Relaxed structures: Fm-3m Xe(110) on R-3m RbLaSe2(10-14)

3 cells of Xe(110) on 2 of RbLaSe2(10-14), with [1-10] along [1-210]; the film is strained by +2.6% and +2.5% in the plane and −1.0% along its normal. The learned potential PET-MAD placed the film on the substrate, for up to three pairs of terminations. DFT then relaxed up to 6 Å on each side of the interface, with the rest of the substrate held and the rest of the film rigid, and the same atoms of each slab alone.

The interface (La12Rb12Se24Xe27), relaxed in r2SCAN+rVV10:
75
Lattice="4.4428 0 0 0 18.8159 0 0 0 50.4" pbc="T T F"
Se 0 1.649 6.607
Se 0 11.057 6.607
Rb 2.224 8.343 6.686
Rb 2.224 17.751 6.686
La 2.22 3.541 6.987
Se 4.439 5.635 6.994
La 2.22 12.949 6.987
Se 4.439 15.043 6.994
Se 2.219 3.689 9.891
Se 2.219 13.097 9.891
Rb 4.442 1.017 9.992
La 4.44 5.773 9.982
Rb 4.442 10.425 9.992
La 4.44 15.181 9.982
Se 2.215 7.802 10.18
Se 2.215 17.21 10.18
Se 0 5.765 13.022
Se 0 15.173 13.022
Rb 2.221 3.114 13.217
La 2.221 7.818 13.217
Rb 2.221 12.522 13.217
La 2.221 17.226 13.217
Se 0 0.463 13.412
Se 0 9.87 13.412
Se 2.221 7.863 16.248
Se 2.221 17.271 16.248
La 0 0.508 16.442
Rb 0 5.212 16.442
La 0 9.916 16.442
Rb 0 14.62 16.442
Se 2.221 2.561 16.637
Se 2.221 11.969 16.637
Se 0.004 0.528 19.49
Se 0.004 9.931 19.488
La 2.226 2.558 19.685
Rb 2.226 7.303 19.662
La 2.226 11.958 19.678
Rb 2.227 16.717 19.661
Se 0.005 4.635 19.792
Se 0.005 14.041 19.791
Se 2.229 2.708 22.706
La 0.007 4.794 22.714
Se 2.229 12.104 22.69
La 0.007 14.185 22.703
Rb 0.01 0.014 23.01
Rb 0.008 9.396 23.008
Se 2.229 6.709 23.065
Se 2.23 16.097 23.052
Xe 0.03 4.585 26.362
Xe 0.039 11.436 26.371
Xe 0.013 17.128 26.566
Xe 2.299 7.967 28.191
Xe 2.282 1.54 28.498
Xe 2.268 14.189 28.689
Xe 0.089 4.81 30.633
Xe 0.097 10.952 30.679
Xe 0.113 17.314 30.782
Xe 2.356 1.616 32.857
Xe 2.356 7.888 32.857
Xe 2.356 14.16 32.857
Xe 0.134 4.752 34.999
Xe 0.134 11.024 34.999
Xe 0.134 17.296 34.999
Xe 2.356 1.616 37.142
Xe 2.356 7.888 37.142
Xe 2.356 14.16 37.142
Xe 0.132 4.748 39.329
Xe 0.132 11.02 39.329
Xe 0.132 17.292 39.329
Xe 2.349 1.599 41.5
Xe 2.349 7.871 41.5
Xe 2.349 14.143 41.5
Xe 0.117 4.757 43.723
Xe 0.117 11.029 43.723
Xe 0.117 17.301 43.723

The strained slab of Fm-3m Xe(110) alone (Xe27), relaxed in r2SCAN+rVV10:
27
Lattice="4.4428 0 0 0 18.8159 0 0 0 30.72" pbc="T T F"
Xe 0.151 4.754 6.644
Xe 0.133 11.02 6.644
Xe 0.133 17.29 6.642
Xe 2.37 1.617 8.838
Xe 2.361 7.883 8.858
Xe 2.364 14.157 8.855
Xe 0.16 4.747 11.027
Xe 0.15 11.019 11.023
Xe 0.152 17.298 11.019
Xe 2.386 1.615 13.212
Xe 2.386 7.887 13.212
Xe 2.386 14.159 13.212
Xe 0.165 4.751 15.355
Xe 0.165 11.023 15.355
Xe 0.165 17.295 15.355
Xe 2.386 1.615 17.497
Xe 2.386 7.887 17.497
Xe 2.386 14.159 17.497
Xe 0.163 4.747 19.685
Xe 0.163 11.019 19.685
Xe 0.163 17.291 19.685
Xe 2.379 1.598 21.855
Xe 2.379 7.87 21.855
Xe 2.379 14.142 21.855
Xe 0.147 4.755 24.078
Xe 0.147 11.027 24.078
Xe 0.147 17.299 24.078
